Relaxed structures: β-Al0.75Ga1.25O3/β-Ga2O3 on β-Al1.25In0.5Ga0.25O3(001)

Each layer is strained to the substrate's lattice, and an alloy is one ordered cell. In a superlattice, the layers' middles were held while the interfaces relaxed.

A superlattice of the two layers (Al8Ga32O60), relaxed in r2SCAN:
100
Lattice="12.339 0 0 0 3.052 0 5.2949 0 27.8054" pbc="T T T"
O 1.808 0 0.642
O 7.961 1.526 0.628
Ga 10.987 0 1.161
Ga 4.793 1.526 1.158
O 5.808 0 1.422
O 12.001 1.526 1.447
Al 7.673 0 1.719
Al 1.533 1.526 1.737
O 9.527 0 2.351
O 3.368 1.526 2.388
O 1.39 0 3.11
O 7.485 1.526 3.079
Al 3.216 0 3.758
Ga 9.392 1.526 3.77
O 5.072 0 4.044
O 11.329 1.526 4.077
Ga 6.087 1.526 4.337
Ga 12.332 0 4.371
O 9.074 0 4.921
O 2.927 1.526 4.859
O 6.515 1.526 6.12
O 12.735 0 6.157
Ga 3.359 1.526 6.644
Ga 9.567 0 6.685
O 4.37 0 6.929
O 10.583 1.526 6.959
Al 6.234 0 7.216
Al 12.452 1.526 7.252
O 8.094 0 7.853
O 1.943 1.526 7.891
O 12.303 0 8.617
O 6.055 1.526 8.578
Al 1.792 0 9.263
Ga 7.958 1.526 9.273
O 3.644 0 9.551
O 9.898 1.526 9.577
Ga 4.659 1.526 9.843
Ga 10.901 0 9.873
O 7.64 0 10.423
O 13.843 1.526 10.365
O 5.087 1.526 11.629
O 11.295 0 11.66
Ga 14.281 1.526 12.149
Ga 8.129 0 12.189
O 2.947 0 12.452
O 9.137 1.526 12.465
Al 4.815 0 12.73
Al 11.004 1.526 12.754
O 6.671 0 13.373
O 12.851 1.526 13.377
O 10.822 0 14.105
O 4.648 1.526 14.091
Ga 12.717 0 14.803
Ga 6.533 1.526 14.8
O 14.637 0 15.124
O 8.459 1.526 15.121
Ga 9.465 0 15.399
Ga 3.3 1.526 15.395
O 6.202 0 15.954
O 12.379 1.526 15.955
O 9.931 0 17.172
O 3.763 1.526 17.171
Ga 6.681 0 17.728
Ga 12.852 1.526 17.729
O 13.843 0 18.011
O 7.673 1.526 18.011
Ga 15.763 0 18.33
Ga 9.594 1.526 18.33
O 5.323 0 19.013
O 11.492 1.526 19.013
O 9.431 0 19.737
O 15.601 1.526 19.737
Ga 11.33 0 20.42
Ga 5.161 1.526 20.42
O 13.251 0 20.739
O 7.081 1.526 20.739
Ga 8.073 0 21.022
Ga 14.243 1.526 21.022
O 4.823 0 21.575
O 10.992 1.526 21.575
O 8.543 0 22.795
O 14.713 1.526 22.795
Ga 5.293 0 23.348
Ga 11.463 1.526 23.348
O 12.456 0 23.626
O 6.285 1.526 23.627
Ga 14.375 0 23.954
Ga 8.204 1.526 23.953
O 16.274 0 24.633
O 10.102 1.526 24.63
O 8.043 0 25.362
O 14.217 1.526 25.365
Ga 9.943 0 26.036
Ga 16.12 1.526 26.039
O 11.862 0 26.342
O 5.701 1.526 26.355
Ga 12.851 1.526 26.647
Ga 6.691 0 26.658
O 15.792 0 27.2
O 9.603 1.526 27.194
